Relaxed structures from a DFT study of these cases:
- Sn on In's site near the interface of amorphous Al2O3 on amorphous In3GaZn2O8
- Sn on In's site with added H near the interface of amorphous Al2O3 on amorphous In3GaZn2O8

They can include metastable forms and reference structures, such as a clean host or a free molecule. Learned potentials proposed many of the starting structures, and made any amorphous part.

A periodic cell (Al52Ga10HIn29O158SnZn20), relaxed in r2SCAN:
271
Lattice="11 0 0 0 11 0 0 0 26.1985" pbc="T T T"
O 7.538 9.474 0.246
O 0.326 10.065 0.206
In 8.231 3.517 0.407
O 5.534 7.164 0.617
In 2.553 3.747 0.65
Zn 6.937 0.241 0.81
Zn 3.594 0.34 0.774
O 9.223 5.182 1.007
Ga 5.729 5.275 1.047
In 3.46 7.455 1.103
In 9.391 9.099 1.088
O 5.972 3.192 1.153
O 1.308 7.73 1.154
O 3.853 5.219 1.418
In 0.091 6.021 1.429
Zn 0.047 2.412 1.632
O 9.178 2.237 1.711
O 3.273 9.674 1.736
O 3.296 2.035 1.911
Zn 1.337 9.713 1.954
O 1.036 3.974 2.269
O 5.857 0.114 2.425
O 9.455 7.483 2.416
O 0.87 0.782 2.563
O 8.863 10.516 2.573
O 6.529 5.638 2.75
Zn 8.465 5.72 2.722
In 5.335 2.119 2.801
O 3.939 7.266 3.16
Zn 4.145 5.197 3.42
Ga 10.334 0.082 3.519
Ga 2.348 1.529 3.469
Zn 8.879 2.732 3.538
O 0.585 6.507 3.617
O 0.255 9.431 3.632
In 4.298 9.456 3.564
O 7.17 1.967 3.936
O 9.457 4.507 4.016
Ga 10.209 7.729 4.13
In 7.282 10.699 4.149
O 4.722 3.53 4.212
O 6.175 8.922 4.179
O 3.578 0.378 4.272
In 0.665 4.433 4.323
Zn 2.326 7.122 4.301
O 10.056 1.505 4.6
In 6.443 6.897 4.573
O 2.674 5.288 4.822
O 1.787 2.572 4.878
O 8.561 7.137 5.022
O 2.973 8.72 5.222
Zn 1.2 9.483 5.37
In 6.347 2.876 5.632
O 8.879 10.156 5.564
O 6.879 4.994 5.658
O 10.879 8.089 5.905
O 6.373 0.476 5.987
Zn 4.337 0.488 6.052
In 8.985 5 6.069
In 3.183 3.87 6.165
O 0.134 4.842 6.316
O 5.194 6.959 6.275
In 9.185 1.036 6.471
Zn 1.219 1.57 6.518
O 4.555 2.363 6.612
O 8.17 2.948 6.739
In 8.914 8.416 6.867
O 1.236 10.645 6.854
Zn 0.437 6.566 7.085
In 3.893 8.264 7.138
Zn 5.899 5.489 7.29
O 10.655 1.945 7.52
O 4.319 10.315 7.635
O 2.16 2.834 7.714
O 9.398 6.434 7.654
O 1.824 7.748 7.899
O 4.204 4.718 8.038
O 7.199 8.746 8.016
In 6.449 10.758 8.015
Ga 0.985 9.453 8.209
O 8.386 0.543 8.378
In 4.036 2.551 8.695
In 7.82 2.769 8.85
O 10.226 9.165 8.798
O 5.979 1.704 8.926
O 6.881 4.794 8.854
In 0.416 3.03 9.066
Zn 8.656 5.617 9.247
O 4.365 8.04 9.237
O 9.491 3.868 9.698
O 1.836 9.69 9.831
Zn 2.459 7.576 9.944
In 6.552 8.182 9.932
In 3.967 10.142 9.919
O 3.264 1.137 10.03
In 4.87 5.219 9.983
In 9.322 0.08 10.157
O 6.089 10.209 10.232
O 10.876 1.392 10.403
O 1.877 3.744 10.356
O 8.636 7.199 10.427
Ga 10.268 8.066 10.351
Zn 1.501 0.434 10.691
O 4.681 3.279 10.715
O 0.689 6.973 10.672
Zn 6.013 1.627 10.937
O 8.008 1.684 10.861
O 6.188 6.457 11.02
O 3.383 6.315 11.204
Ga 3.045 2.713 11.528
O 9.936 9.542 11.526
In 9.315 2.959 11.835
In 1.5 5.287 11.778
O 3.612 9.711 12.003
Zn 8.037 6.317 12.104
O 2.095 1.307 12.331
O 10.832 4.167 12.448
O 7.969 4.486 12.623
O 5.345 1.188 12.674
Sn 4.922 6.627 12.755
O 5.954 8.42 12.79
Zn 5.337 10.263 12.79
O 2.85 4.005 12.859
O 10.033 1.44 13.286
Ga 9.903 8.993 13.303
O 8.648 7.624 13.457
Ga 0.846 1.48 13.609
In 2.374 9.523 13.567
O 0.578 8.381 13.802
H 2.618 6.77 13.871
O 3.241 7.51 13.99
O 1.029 5.714 14.137
Ga 5.933 1.923 14.223
Al 0.003 4.294 14.18
O 5.677 3.766 14.315
Al 7.488 4.165 14.291
Zn 3.865 4.36 14.366
O 7.724 2.38 14.501
In 7.077 8.518 14.564
O 1.251 10.972 14.586
O 6.322 10.473 14.654
O 0.917 2.91 14.753
O 9.373 9.941 14.823
O 9.481 4.521 15.07
Al 0.662 7.132 15.063
In 9.178 1.078 15.214
O 7.245 5.657 15.372
O 3.036 9.39 15.655
O 3.978 5.788 15.903
O 10.116 7.273 15.91
O 5.549 7.676 15.935
O 5.242 1.531 15.962
Al 8.917 5.956 15.984
Al 3.582 7.669 15.957
Al 6.149 0.036 16.304
O 2.998 3.523 16.282
O 1.872 6.942 16.307
Al 9.689 8.999 16.332
Al 1.798 10.528 16.253
Al 5.712 5.843 16.383
Al 1.216 2.649 16.512
O 7.999 8.491 16.606
O 10.385 2.063 16.709
Al 2.346 5.2 16.69
O 7.837 0.369 16.801
O 2.045 1.144 16.875
O 0.25 9.725 16.93
Al 4.525 2.848 16.951
O 0.633 4.332 17.041
O 5.688 4.185 17.233
Al 9.754 3.591 17.379
O 5.455 9.84 17.396
Al 6.477 8.269 17.491
O 8.854 5.168 17.566
O 8.009 2.886 17.81
O 3.819 7.779 17.887
O 6.572 6.419 17.956
Al 7.222 4.452 18.115
O 2.558 10.259 18.202
Al 7.891 1.231 18.34
Al 4.06 9.431 18.381
O 4.177 2.038 18.46
O 2.526 5.314 18.451
Al 2.516 1.145 18.71
Al 0.796 9.638 18.667
O 1.405 2.59 18.798
Al 2.658 6.975 18.956
Al 1.077 4.391 19.079
O 6.439 0.619 19.163
O 10.171 3.511 19.175
O 1.287 8.027 19.175
O 6.776 8.562 19.247
O 10.105 9.117 19.265
O 9.296 0.907 19.373
O 0.008 5.78 19.442
Al 10.857 1.872 19.53
O 0.759 0.225 19.554
Al 7.167 6.83 19.688
O 7.453 4.764 19.867
Al 9.396 5.061 19.938
Al 10.619 7.463 19.91
Al 5.044 1.571 19.971
O 8.88 6.833 20.027
O 4.492 9.392 20.155
Al 6.344 10.02 20.295
Al 9.441 10.377 20.268
O 3.312 0.904 20.404
O 3.384 6.812 20.554
O 1.796 4.335 20.9
O 5.885 6.421 20.87
O 5.878 2.862 20.967
O 7.934 10.235 21.075
O 0.405 1.924 21.271
Al 6.095 4.665 21.317
Al 4.784 7.794 21.306
O 5.531 0.397 21.388
Al 0.919 0.212 21.464
O 2.041 9.845 21.55
Al 3.755 10.514 21.493
O 9.796 4.659 21.622
Al 2.9 5.52 21.644
O 0.103 7.455 21.625
O 10.377 10.424 21.74
O 6.126 8.813 21.974
Al 1.332 3.117 22.09
O 4.32 4.598 22.205
Al 6.472 1.706 22.305
Al 1.658 8.175 22.392
Al 0.064 5.776 22.52
O 3.582 8.29 22.592
O 8.135 2.305 22.688
Al 7.514 9.594 22.664
O 7.141 4.871 22.825
O 1.839 6.322 22.805
O 2.724 2.432 23.006
Al 8.781 4.112 22.973
O 0.593 4.063 23.334
O 3.942 10.932 23.302
O 0.98 0.435 23.435
Al 10.407 10.011 23.437
Al 4.104 3.42 23.515
O 8.934 8.912 23.477
O 6.988 0.098 23.569
O 5.549 2.407 23.687
O 9.766 5.896 23.765
Al 2.612 0.878 23.887
O 0.701 8.819 23.863
O 4.95 6.435 24.083
Al 6.501 5.766 24.236
Al 4.094 7.908 24.218
Al 8.51 1.518 24.262
Al 9.194 7.387 24.423
Al 5.373 10.805 24.355
O 9.794 0.33 24.573
O 9.304 3.365 24.6
O 7.5 7.12 24.844
O 5.337 9.1 24.822
Al 0.034 3.853 24.971
O 3.971 3.394 25.299
O 2.768 8.045 25.349
Al 0.495 0.608 25.369
O 2.315 0.625 25.564
Al 5.651 2.591 25.594
O 6.553 4.605 25.573
Al 0.974 8.407 25.625
O 7.427 1.788 25.655
O 5.154 0.769 25.831
O 10.218 7.769 25.8
Al 6.503 8.218 25.833
O 0.42 2.332 25.863
O 0.99 4.955 25.968

A periodic cell (Al52Ga10HIn29O158SnZn20), relaxed in r2SCAN:
271
Lattice="11 0 0 0 11 0 0 0 26.1985" pbc="T T T"
O 7.543 9.479 0.25
O 0.34 10.076 0.21
In 8.25 3.522 0.391
In 2.558 3.752 0.646
O 5.552 7.165 0.633
Zn 6.937 0.242 0.814
Zn 3.6 0.346 0.775
O 9.227 5.187 1.014
Ga 5.736 5.273 1.053
In 3.475 7.459 1.106
In 9.402 9.121 1.082
O 5.975 3.196 1.155
O 1.324 7.74 1.162
O 3.858 5.223 1.425
In 0.091 6.038 1.415
Zn 0.053 2.42 1.626
O 9.185 2.244 1.708
O 3.279 9.681 1.739
O 3.297 2.042 1.915
Zn 1.343 9.728 1.959
O 1.045 3.975 2.274
O 5.855 0.115 2.434
O 9.453 7.498 2.405
O 0.869 0.794 2.572
O 8.859 10.53 2.573
Zn 8.462 5.735 2.719
In 5.334 2.126 2.797
O 6.529 5.637 2.763
O 3.949 7.271 3.17
Zn 4.135 5.195 3.427
Ga 10.327 0.1 3.521
Ga 2.344 1.551 3.475
Zn 8.876 2.744 3.528
O 0.581 6.513 3.609
O 0.248 9.445 3.631
In 4.296 9.471 3.565
O 7.168 1.983 3.934
O 9.449 4.517 4.018
Ga 10.207 7.738 4.111
In 7.275 10.714 4.147
O 4.715 3.529 4.213
O 6.159 8.939 4.227
O 3.565 0.389 4.274
In 0.657 4.44 4.317
Zn 2.321 7.128 4.285
O 10.055 1.526 4.603
In 6.423 6.899 4.575
O 2.664 5.297 4.833
O 1.782 2.585 4.895
O 8.552 7.142 5.004
O 2.944 8.735 5.208
Zn 1.18 9.507 5.375
In 6.326 2.891 5.627
O 8.874 10.188 5.555
O 6.864 5.007 5.686
O 10.864 8.099 5.892
Zn 4.318 0.522 6.046
O 6.358 0.518 5.979
In 8.972 5.002 6.066
In 3.151 3.894 6.2
O 0.123 4.854 6.31
O 5.141 6.92 6.255
In 9.176 1.065 6.473
Zn 1.188 1.599 6.53
O 4.532 2.391 6.631
O 8.139 2.966 6.755
In 8.907 8.425 6.821
O 1.188 10.667 6.868
Zn 0.405 6.575 7.073
In 3.88 8.27 7.096
Zn 5.864 5.483 7.314
O 10.625 2.015 7.516
O 4.311 10.314 7.602
O 9.372 6.442 7.653
O 2.137 2.84 7.75
O 1.787 7.767 7.876
O 7.163 8.761 7.898
In 6.438 10.79 7.989
O 4.177 4.726 8.093
Ga 0.948 9.476 8.222
O 8.374 0.558 8.379
In 4.006 2.554 8.72
O 10.191 9.164 8.794
O 5.962 1.728 8.935
In 7.8 2.78 8.859
O 6.84 4.838 8.919
In 0.39 3.042 9.108
O 4.352 8.017 9.182
Zn 8.664 5.601 9.253
O 9.455 3.857 9.719
Zn 2.328 7.534 9.839
In 6.578 8.157 9.788
O 1.834 9.664 9.845
In 3.977 10.084 9.864
O 3.31 1.063 10.018
In 4.848 5.224 10.043
In 9.299 0.077 10.164
O 6.098 10.175 10.173
Ga 10.184 8.054 10.341
O 10.886 1.348 10.365
O 1.857 3.773 10.394
O 8.53 7.208 10.397
O 0.572 6.914 10.616
Zn 1.528 0.46 10.651
O 4.641 3.279 10.748
Zn 5.965 1.642 10.933
O 7.969 1.663 10.874
O 3.262 6.375 11.145
O 6.015 6.608 11.064
O 9.874 9.523 11.511
Ga 3.006 2.784 11.592
In 9.221 2.935 11.895
In 1.418 5.324 11.859
O 3.763 9.365 11.99
Zn 7.871 6.397 12.127
O 2.131 1.296 12.324
O 10.85 3.979 12.434
Sn 4.549 7.343 12.462
O 7.935 4.542 12.597
O 5.321 1.194 12.684
O 6.157 8.524 12.788
Zn 5.507 10.319 12.795
O 2.857 4.086 12.885
O 10.038 1.359 13.283
H 5.164 5.899 13.301
Ga 9.913 8.986 13.296
O 8.675 7.603 13.465
Ga 0.85 1.459 13.6
In 2.444 9.502 13.626
O 0.61 8.407 13.73
O 0.868 5.692 13.996
O 3.309 7.591 14.01
Zn 4.062 4.718 14.139
Ga 5.928 1.969 14.227
Al 10.96 4.225 14.162
O 5.726 3.799 14.319
Al 7.535 4.191 14.29
O 7.749 2.373 14.411
In 7.154 8.518 14.63
O 1.322 10.966 14.577
O 6.363 10.477 14.678
O 0.915 2.881 14.755
O 9.393 9.914 14.835
Al 0.743 7.111 14.941
O 9.432 4.484 15.027
In 9.174 1.067 15.222
O 7.275 5.697 15.36
O 3.072 9.412 15.726
O 10.19 7.255 15.848
O 4.041 5.778 15.874
Al 3.616 7.658 15.873
O 5.607 7.691 15.947
O 5.251 1.553 15.952
Al 8.965 5.957 15.959
O 1.91 6.891 16.216
Al 6.152 0.057 16.315
Al 9.761 8.957 16.327
Al 1.819 10.532 16.275
O 2.97 3.514 16.354
Al 5.757 5.858 16.392
Al 1.242 2.659 16.518
O 10.386 2.056 16.709
Al 2.394 5.19 16.67
O 8.072 8.468 16.651
O 7.839 0.389 16.803
O 2.042 1.141 16.894
Al 4.523 2.876 16.941
O 0.283 9.722 16.94
O 0.612 4.327 17.045
O 5.715 4.195 17.233
Al 9.776 3.585 17.398
O 5.492 9.845 17.41
O 8.877 5.168 17.541
Al 6.521 8.275 17.508
O 8.026 2.892 17.822
O 3.835 7.767 17.864
O 6.601 6.422 17.972
Al 7.248 4.461 18.117
O 2.578 10.269 18.237
Al 7.91 1.238 18.349
O 2.531 5.325 18.435
Al 4.074 9.419 18.355
O 4.203 2.037 18.452
Al 2.539 1.156 18.715
Al 0.822 9.641 18.684
O 1.417 2.593 18.817
Al 2.685 6.978 18.948
Al 1.091 4.396 19.066
O 6.46 0.624 19.172
O 10.178 3.51 19.194
O 1.308 8.02 19.171
O 6.804 8.564 19.262
O 10.131 9.115 19.277
O 9.311 0.908 19.381
Al 10.872 1.873 19.545
O 0.022 5.776 19.454
O 0.765 0.225 19.573
Al 7.192 6.831 19.7
O 7.477 4.768 19.873
Al 10.642 7.461 19.916
Al 5.061 1.577 19.965
Al 9.416 5.059 19.959
O 8.903 6.832 20.044
O 4.511 9.394 20.148
Al 6.361 10.027 20.294
Al 9.461 10.377 20.273
O 3.332 0.919 20.411
O 3.408 6.812 20.548
O 1.819 4.34 20.899
O 5.907 6.426 20.88
O 5.891 2.87 20.967
O 7.951 10.236 21.081
O 0.416 1.926 21.288
Al 6.111 4.671 21.32
Al 4.8 7.802 21.3
O 5.549 0.402 21.393
Al 0.93 0.213 21.472
Al 3.772 10.521 21.487
O 9.811 4.659 21.642
Al 2.919 5.526 21.642
O 0.125 7.456 21.632
O 2.059 9.851 21.558
O 10.389 10.423 21.752
O 6.138 8.82 21.984
Al 1.355 3.122 22.087
O 4.338 4.604 22.211
Al 6.476 1.716 22.299
Al 1.677 8.176 22.396
Al 0.087 5.778 22.532
O 3.598 8.285 22.593
O 8.143 2.295 22.69
Al 7.532 9.591 22.666
O 7.157 4.867 22.831
O 1.863 6.325 22.809
O 2.742 2.43 23.006
Al 8.788 4.087 22.972
O 0.623 4.066 23.337
O 3.959 10.93 23.304
O 0.991 0.435 23.447
Al 10.423 10.008 23.444
Al 4.116 3.424 23.517
O 8.95 8.909 23.486
O 7.013 0.097 23.586
O 5.562 2.408 23.69
O 9.809 5.903 23.79
Al 2.628 0.878 23.887
O 0.719 8.819 23.87
O 4.968 6.434 24.104
Al 6.52 5.765 24.241
Al 4.108 7.906 24.219
Al 8.493 1.48 24.257
Al 9.215 7.388 24.433
Al 5.387 10.802 24.357
O 9.803 0.325 24.58
O 9.315 3.368 24.599
O 5.35 9.099 24.828
O 7.519 7.117 24.853
Al 0.042 3.865 24.965
O 3.982 3.399 25.301
Al 0.508 0.619 25.364
O 2.785 8.049 25.355
O 2.328 0.636 25.566
Al 5.66 2.593 25.596
O 6.567 4.605 25.579
Al 0.992 8.415 25.631
O 7.433 1.788 25.66
O 5.165 0.769 25.834
O 10.235 7.777 25.813
Al 6.516 8.215 25.836
O 0.433 2.344 25.862
O 0.998 4.963 25.972

A periodic cell (Al52Ga10HIn29O158SnZn20, charge +2), relaxed in r2SCAN:
271
Lattice="11 0 0 0 11 0 0 0 26.1985" pbc="T T T"
O 0.327 10.067 0.213
O 7.537 9.477 0.255
In 8.241 3.519 0.402
In 2.553 3.752 0.642
O 5.544 7.157 0.625
Zn 6.928 0.239 0.811
Zn 3.595 0.339 0.772
O 9.217 5.186 1.017
Ga 5.73 5.271 1.052
In 3.471 7.453 1.107
In 9.397 9.117 1.076
O 5.978 3.199 1.162
O 1.322 7.735 1.17
O 3.853 5.217 1.427
In 0.082 6.039 1.407
Zn 0.05 2.436 1.619
O 9.185 2.237 1.712
O 3.275 9.675 1.74
O 3.3 2.04 1.915
Zn 1.339 9.716 1.952
O 1.04 3.986 2.276
O 5.847 0.111 2.445
O 9.442 7.5 2.41
O 0.862 0.797 2.554
O 8.852 10.526 2.577
Zn 8.447 5.744 2.711
In 5.331 2.127 2.796
O 6.514 5.631 2.776
O 3.96 7.264 3.175
Zn 4.125 5.186 3.417
Ga 10.327 0.115 3.494
Ga 2.336 1.54 3.457
Zn 8.874 2.746 3.523
O 0.572 6.519 3.626
O 0.239 9.452 3.629
In 4.299 9.468 3.556
O 7.167 1.983 3.939
O 9.435 4.521 4.017
Ga 10.202 7.749 4.108
In 7.27 10.706 4.131
O 4.694 3.518 4.233
O 6.151 8.937 4.249
O 3.533 0.369 4.28
In 0.641 4.446 4.315
Zn 2.32 7.127 4.269
O 10.055 1.521 4.609
In 6.398 6.897 4.574
O 2.654 5.3 4.838
O 1.769 2.577 4.877
O 8.54 7.135 5.013
O 2.962 8.714 5.216
Zn 1.201 9.504 5.34
In 6.327 2.879 5.627
O 8.84 10.183 5.572
O 6.839 4.998 5.7
O 10.859 8.117 5.902
Zn 4.304 0.507 6.033
O 6.34 0.514 5.972
In 8.951 5.026 6.046
In 3.165 3.843 6.13
O 0.092 4.825 6.327
O 5.189 6.954 6.326
In 9.149 1.065 6.456
Zn 1.177 1.575 6.488
O 4.535 2.369 6.645
O 8.145 2.969 6.774
In 8.884 8.424 6.802
O 1.294 10.648 6.842
Zn 0.396 6.567 7.031
In 3.867 8.259 7.108
Zn 5.853 5.459 7.325
O 10.648 1.829 7.58
O 4.315 10.298 7.622
O 2.118 2.849 7.708
O 9.362 6.461 7.657
O 1.792 7.764 7.865
O 7.167 8.787 7.936
In 6.431 10.794 7.969
O 4.185 4.714 8.127
Ga 0.937 9.487 8.182
O 8.342 0.567 8.379
In 3.975 2.563 8.707
O 10.188 9.191 8.796
O 5.927 1.696 8.945
In 7.778 2.765 8.863
O 6.844 4.842 8.963
In 0.387 3.025 9.052
Zn 8.686 5.591 9.234
O 4.353 8.045 9.307
O 9.469 3.85 9.694
Zn 2.261 7.52 9.787
In 6.588 8.159 9.796
O 1.819 9.682 9.816
In 3.95 10.157 9.809
O 3.24 1.11 10.047
In 9.309 0.084 10.126
In 4.909 5.147 10.062
Ga 10.166 8.067 10.325
O 6.046 10.153 10.29
O 10.842 1.406 10.442
O 1.856 3.7 10.38
O 8.499 7.212 10.399
O 0.539 6.902 10.604
Zn 1.459 0.451 10.653
O 4.652 3.233 10.762
Zn 5.976 1.638 10.943
O 7.962 1.663 10.871
O 3.217 6.331 11.1
O 5.975 6.572 11.174
O 9.888 9.535 11.505
Ga 3.011 2.7 11.578
In 9.263 2.928 11.844
In 1.396 5.253 11.77
O 3.618 9.422 11.981
Zn 7.939 6.37 12.128
Sn 4.448 7.56 12.113
O 2.109 1.218 12.368
O 10.835 4.035 12.444
O 7.927 4.523 12.543
O 5.29 1.218 12.703
O 2.881 4.065 12.84
Zn 5.578 10.373 12.819
O 5.99 8.516 12.877
O 10.004 1.402 13.302
Ga 9.899 9.02 13.292
O 8.632 7.657 13.426
Ga 0.811 1.48 13.619
In 2.332 9.631 13.571
O 0.615 8.399 13.714
H 2.795 6.572 13.802
O 3.427 7.314 13.863
O 0.978 5.726 13.999
Ga 5.911 2.041 14.218
O 5.668 3.883 14.221
Al 7.519 4.23 14.242
Al 10.993 4.275 14.167
Zn 3.802 4.287 14.436
O 7.712 2.433 14.459
In 7.125 8.489 14.647
O 1.24 10.993 14.631
O 0.946 2.917 14.741
O 6.418 10.475 14.673
O 9.401 9.928 14.837
O 9.438 4.561 14.948
Al 0.677 7.13 14.968
In 9.133 1.082 15.223
O 7.253 5.729 15.313
O 3.035 9.332 15.555
O 10.145 7.271 15.842
O 5.25 1.559 15.93
O 4.015 5.778 15.905
Al 8.938 5.957 15.946
O 5.573 7.682 15.949
Al 3.636 7.64 15.969
O 1.911 6.917 16.176
Al 6.162 0.059 16.307
O 3.023 3.528 16.269
Al 9.735 8.984 16.343
Al 1.84 10.507 16.29
Al 5.747 5.839 16.379
Al 1.211 2.644 16.52
O 8.046 8.476 16.644
O 10.38 2.08 16.681
Al 2.346 5.201 16.693
O 7.842 0.389 16.811
O 2.067 1.146 16.867
O 0.289 9.699 16.932
Al 4.543 2.852 16.97
O 0.64 4.345 16.991
O 5.733 4.172 17.197
Al 9.755 3.571 17.425
O 5.466 9.839 17.378
O 8.858 5.143 17.501
Al 6.506 8.267 17.515
O 8.025 2.874 17.85
O 3.816 7.779 17.872
O 6.59 6.41 17.955
Al 7.244 4.448 18.122
O 2.588 10.236 18.142
Al 7.903 1.22 18.373
O 2.524 5.328 18.441
Al 4.092 9.424 18.397
O 4.195 2.037 18.463
Al 2.523 1.141 18.714
Al 0.816 9.629 18.677
O 1.413 2.602 18.763
Al 2.686 6.974 18.984
Al 1.096 4.395 19.112
O 6.446 0.599 19.168
O 10.192 3.51 19.194
O 1.31 8.017 19.174
O 6.784 8.553 19.258
O 10.13 9.116 19.267
O 9.329 0.89 19.374
O 0.013 5.775 19.441
O 0.816 0.233 19.531
Al 10.88 1.863 19.538
Al 7.184 6.817 19.703
O 7.482 4.769 19.866
Al 10.637 7.459 19.921
Al 5.058 1.56 19.982
Al 9.412 5.061 19.978
O 8.898 6.834 20.032
O 4.503 9.378 20.16
Al 6.354 10.006 20.324
Al 9.449 10.362 20.28
O 3.333 0.883 20.391
O 3.412 6.798 20.567
O 1.819 4.329 20.899
O 5.904 6.409 20.88
O 5.897 2.855 20.968
O 7.947 10.232 21.089
O 0.436 1.92 21.262
Al 6.102 4.655 21.337
Al 4.805 7.778 21.332
O 5.542 0.389 21.397
Al 0.942 0.208 21.474
O 2.053 9.835 21.543
Al 3.768 10.499 21.506
O 9.816 4.654 21.645
O 0.122 7.447 21.632
Al 2.918 5.513 21.663
O 10.4 10.418 21.735
O 6.144 8.811 21.976
Al 1.351 3.112 22.098
O 4.336 4.587 22.213
Al 6.485 1.698 22.315
Al 1.672 8.173 22.404
Al 0.083 5.775 22.546
O 3.595 8.297 22.597
O 8.147 2.297 22.695
Al 7.53 9.588 22.682
O 7.156 4.864 22.834
O 1.86 6.322 22.816
O 2.741 2.422 23.004
Al 8.788 4.095 22.983
O 0.619 4.062 23.339
O 3.953 10.927 23.309
O 0.992 0.434 23.429
Al 10.424 10.011 23.438
Al 4.116 3.411 23.523
O 8.954 8.909 23.486
O 7 0.095 23.581
O 5.561 2.399 23.695
O 9.792 5.891 23.79
Al 2.623 0.874 23.892
O 0.716 8.819 23.87
O 4.969 6.443 24.068
Al 6.515 5.766 24.241
Al 4.104 7.91 24.225
Al 8.516 1.507 24.27
Al 9.211 7.383 24.435
Al 5.382 10.804 24.365
O 9.809 0.328 24.576
O 9.315 3.359 24.607
O 5.347 9.099 24.83
O 7.514 7.118 24.853
Al 0.042 3.859 24.97
O 3.979 3.391 25.305
Al 0.502 0.611 25.374
O 2.779 8.04 25.357
O 2.318 0.617 25.566
Al 5.661 2.594 25.599
O 6.556 4.602 25.578
Al 0.988 8.408 25.631
O 7.433 1.787 25.664
O 5.163 0.769 25.845
O 10.236 7.761 25.816
Al 6.512 8.214 25.839
O 0.44 2.34 25.863
O 0.993 4.963 25.971
